Relaxed structures from a DFT study of these cases:
- bulk polar (Pca21) Hf0.5Zr0.5O2; ordered alloy, stress-free
- bulk fcc Cu; stress-free
- a shorted capacitor of polar (Pca21) Hf0.5Zr0.5O2 (111) between Cu(111) electrodes; 6 cation planes thick, ordered alloy, fcc Cu strained to fit the film, abrupt single-domain model

They can include metastable forms, forms that only their symmetry keeps from distorting, and reference structures, such as a clean host or a free molecule. Many lattices were held, and may come from another functional. Learned potentials proposed many of the starting structures, and made any amorphous part.

A periodic stack of film and electrode (45 Cu, 12 Hf, 48 O and 12 Zr atoms), relaxed in r2SCAN+rVV10 with its third lattice vector free:
117
Lattice="-3.4862 6.227 0 -7.2698 0 0 1.8172 -0.4555 28.9983" pbc="T T T"
Hf -2.078 3.367 0.079
O -3.848 2.095 0.485
O -7.388 3.119 0.925
O -9.363 5.47 0.86
O -0.971 0.47 1.704
O -5.017 3.802 1.98
O -3.725 0.119 2.092
O -2.271 3.327 2.225
Hf -3.92 2.134 2.742
O -5.87 1.278 2.75
Zr -7.667 2.227 2.838
Zr -9.071 5.387 2.952
Hf -5.555 5.46 3.054
O -7.344 4.228 3.489
O -2.117 1.327 3.781
O -3.613 5.193 3.867
O -4.469 2.614 4.639
O -8.484 5.945 4.946
O -7.214 2.235 5.05
O -5.745 5.44 5.18
O -2.082 3.401 5.683
Hf -7.409 4.255 5.704
Zr -3.891 4.324 5.806
Zr -1.794 1.28 5.894
Hf -5.551 1.358 5.999
O -0.074 0.113 6.435
O -5.613 3.451 6.74
O -3.604 1.108 6.822
O -7.965 4.74 7.6
O -1.201 1.849 7.89
O -3.428 4.348 7.998
O -5.743 1.33 8.134
O -5.569 5.528 8.613
Hf -0.14 0.147 8.652
Zr -3.894 0.216 8.762
Zr -5.281 3.401 8.842
Hf -1.765 3.481 8.956
O -3.555 2.23 9.386
O -9.107 5.568 9.708
O -7.085 3.237 9.786
O -0.717 0.65 10.546
O -4.675 3.992 10.798
O -3.42 0.221 10.955
O -1.943 3.452 11.096
O -5.569 1.401 11.554
Hf -3.626 2.273 11.58
Zr -7.375 2.325 11.705
Zr -8.748 5.517 11.816
Hf -5.231 5.589 11.916
O -7.004 4.338 12.386
O -1.848 1.479 12.674
O -3.289 5.37 12.715
O -4.306 2.883 13.364
O -4.603 -0.098 13.791
O -6.935 2.332 13.91
O -5.431 5.612 14.074
Hf -7.063 4.381 14.542
O -1.709 3.638 14.556
Zr -1.454 1.401 14.746
Zr -3.615 4.381 14.652
Hf -5.266 1.471 14.861
O 0.279 0.178 15.226
O -3.312 1.744 15.437
O -5.363 3.559 15.581
Cu 0.363 -0.224 17.26
Cu -4.47 -0.258 17.382
Cu -3.218 1.821 17.439
Cu -1.946 3.911 17.399
Cu -6.835 3.907 17.53
Cu -4.406 3.912 17.507
Cu -2.068 -0.236 17.573
Cu -0.79 1.842 17.624
Cu -5.657 1.793 17.708
Cu -9.155 5.307 19.523
Cu -1.994 1.14 19.647
Cu -3.14 3.208 19.557
Cu -6.728 5.29 19.628
Cu -4.282 5.302 19.563
Cu -6.836 1.128 19.711
Cu -4.386 1.138 19.665
Cu -7.99 3.225 19.666
Cu -5.561 3.226 19.684
Cu -1.928 2.528 21.738
Cu -7.931 4.624 21.706
Cu -5.492 4.622 21.737
Cu -3.082 4.612 21.688
Cu -5.595 0.467 21.779
Cu -3.178 0.459 21.76
Cu -0.769 0.456 21.751
Cu -6.758 2.532 21.791
Cu -4.35 2.536 21.809
Cu 0.47 -0.215 23.831
Cu -6.678 3.926 23.822
Cu -1.852 3.919 23.772
Cu -4.35 -0.215 23.856
Cu -1.945 -0.234 23.868
Cu -3.122 1.84 23.891
Cu -0.678 1.84 23.858
Cu -4.277 3.92 23.892
Cu -5.531 1.84 24.075
Cu -0.611 3.23 25.833
Cu -1.772 5.317 25.804
Cu -1.876 1.14 25.938
Cu -3.015 3.233 25.948
Cu -6.611 5.301 25.947
Cu -4.181 5.311 25.957
Cu 0.529 1.14 26.139
Cu -5.427 3.245 26.127
Cu -4.265 1.147 26.25
O -6.481 4.135 27.719
O 0.28 1.222 28.104
O -4.211 0.842 28.314
O -1.934 3.871 28.258
Hf 1.358 -0.362 28.815
O -4.105 4.943 28.78
Zr -2.425 -0.374 28.912
Zr -3.73 2.851 28.985
